Relaxed structures: Ag2AsOF5

In Ag2AsOF5, every As atom was replaced by P or Sb. Each began in the structure of Ag2AsOF5, and the atoms and the lattice relaxed within its symmetry.

Ag2AsOF5 (Imm2), relaxed in SOGGA (VASP):
{"group": "Imm2", "cell": {"a": 6.253, "b": 7.728, "c": 6.34}, "sites": [["Ag", "4d", 0, 0.2447, 0.9953], ["As", "2a", 0, 0, 0.5674], ["F", "2a", 0, 0, 0.2844], ["F", "4c", 0.2071, 0.5, 0.0453], ["F", "4d", 0, 0.2303, 0.545], ["O", "2a", 0, 0, 0.838]]}

Ag2AsOF5 (Imm2), relaxed in AM05 (SIESTA):
{"group": "Imm2", "cell": {"a": 6.358, "b": 7.912, "c": 6.387}, "sites": [["Ag", "4d", 0, 0.2452, 0.9951], ["As", "2a", 0, 0, 0.5694], ["F", "2a", 0, 0, 0.2825], ["F", "4c", 0.2061, 0.5, 0.0443], ["F", "4d", 0, 0.2292, 0.5454], ["O", "2a", 0, 0, 0.8395]]}

Ag2POF5 (Imm2), relaxed in PBEsol (VASP) (doubtful: two programs disagree under PBEsol):
{"group": "Imm2", "cell": {"a": 5.998, "b": 7.688, "c": 6.201}, "sites": [["Ag", "4d", 0, 0.2401, 0.9965], ["F", "2a", 0, 0, 0.2964], ["F", "4c", 0.2171, 0.5, 0.0462], ["F", "4d", 0, 0.2139, 0.5461], ["O", "2a", 0, 0, 0.8204], ["P", "2a", 0, 0, 0.5665]]}

Ag2POF5 (Imm2), relaxed in r2SCAN (VASP) (doubtful: two programs disagree under PBEsol):
{"group": "Imm2", "cell": {"a": 5.933, "b": 7.83, "c": 6.099}, "sites": [["Ag", "4d", 0, 0.2391, 0.006], ["F", "2a", 0, 0, 0.2913], ["F", "4c", 0.2173, 0.5, 0.043], ["F", "4d", 0, 0.2098, 0.5428], ["O", "2a", 0, 0, 0.8204], ["P", "2a", 0, 0, 0.5659]]}

Ag2POF5 (Imm2), relaxed in SOGGA (VASP):
{"group": "Imm2", "cell": {"a": 5.986, "b": 7.689, "c": 6.197}, "sites": [["Ag", "4d", 0, 0.2402, 0.9953], ["F", "2a", 0, 0, 0.2968], ["F", "4c", 0.2169, 0.5, 0.0466], ["F", "4d", 0, 0.2137, 0.5465], ["O", "2a", 0, 0, 0.8208], ["P", "2a", 0, 0, 0.5667]]}

Ag2POF5 (Imm2), relaxed in AM05 (SIESTA):
{"group": "Imm2", "cell": {"a": 6.021, "b": 7.903, "c": 6.24}, "sites": [["Ag", "4d", 0, 0.2396, 0.9942], ["F", "2a", 0, 0, 0.297], ["F", "4c", 0.2155, 0.5, 0.0464], ["F", "4d", 0, 0.2113, 0.5468], ["O", "2a", 0, 0, 0.8215], ["P", "2a", 0, 0, 0.5681]]}

Ag2SbOF5 (Imm2), relaxed in PBEsol (VASP) (doubtful: two programs disagree under PBEsol):
{"group": "Imm2", "cell": {"a": 6.576, "b": 7.668, "c": 6.683}, "sites": [["Ag", "4d", 0, 0.2446, 0.9979], ["F", "2a", 0, 0, 0.2765], ["F", "4c", 0.1999, 0.5, 0.0437], ["F", "4d", 0, 0.2502, 0.5437], ["O", "2a", 0, 0, 0.8483], ["Sb", "2a", 0, 0, 0.5657]]}

Ag2SbOF5 (Imm2), relaxed in r2SCAN (VASP) (doubtful: two programs disagree under PBEsol):
{"group": "Imm2", "cell": {"a": 6.514, "b": 7.797, "c": 6.61}, "sites": [["Ag", "4d", 0, 0.2429, 0.0069], ["F", "2a", 0, 0, 0.2742], ["F", "4c", 0.2006, 0.5, 0.0405], ["F", "4d", 0, 0.2449, 0.5397], ["O", "2a", 0, 0, 0.8477], ["Sb", "2a", 0, 0, 0.5651]]}

Ag2SbOF5 (Imm2), relaxed in SOGGA (VASP):
{"group": "Imm2", "cell": {"a": 6.563, "b": 7.671, "c": 6.676}, "sites": [["Ag", "4d", 0, 0.2448, 0.9964], ["F", "2a", 0, 0, 0.2769], ["F", "4c", 0.1997, 0.5, 0.044], ["F", "4d", 0, 0.25, 0.5443], ["O", "2a", 0, 0, 0.8487], ["Sb", "2a", 0, 0, 0.566]]}

Ag2SbOF5 (Imm2), relaxed in AM05 (SIESTA):
{"group": "Imm2", "cell": {"a": 6.708, "b": 7.824, "c": 6.759}, "sites": [["Ag", "4d", 0, 0.2459, 0.9963], ["F", "2a", 0, 0, 0.2762], ["F", "4c", 0.1996, 0.5, 0.042], ["F", "4d", 0, 0.2497, 0.5453], ["O", "2a", 0, 0, 0.8499], ["Sb", "2a", 0, 0, 0.5676]]}

Ag2POF5 (Imm2), held on the lattice of Ag2AsOF5, relaxed in SOGGA (VASP):
{"group": "Imm2", "cell": {"a": 6.253, "b": 7.727, "c": 6.34}, "sites": [["Ag", "4d", 0, 0.2438, 0.9849], ["F", "2a", 0, 0, 0.3056], ["F", "4c", 0.226, 0.5, 0.049], ["F", "4d", 0, 0.2123, 0.5506], ["O", "2a", 0, 0, 0.8183], ["P", "2a", 0, 0, 0.5684]]}

Ag2POF5 (Imm2), held on the lattice of Ag2AsOF5, relaxed in AM05 (SIESTA):
{"group": "Imm2", "cell": {"a": 6.356, "b": 7.916, "c": 6.39}, "sites": [["Ag", "4d", 0, 0.244, 0.9834], ["F", "2a", 0, 0, 0.3059], ["F", "4c", 0.227, 0.5, 0.0489], ["F", "4d", 0, 0.2106, 0.5509], ["O", "2a", 0, 0, 0.8188], ["P", "2a", 0, 0, 0.5699]]}
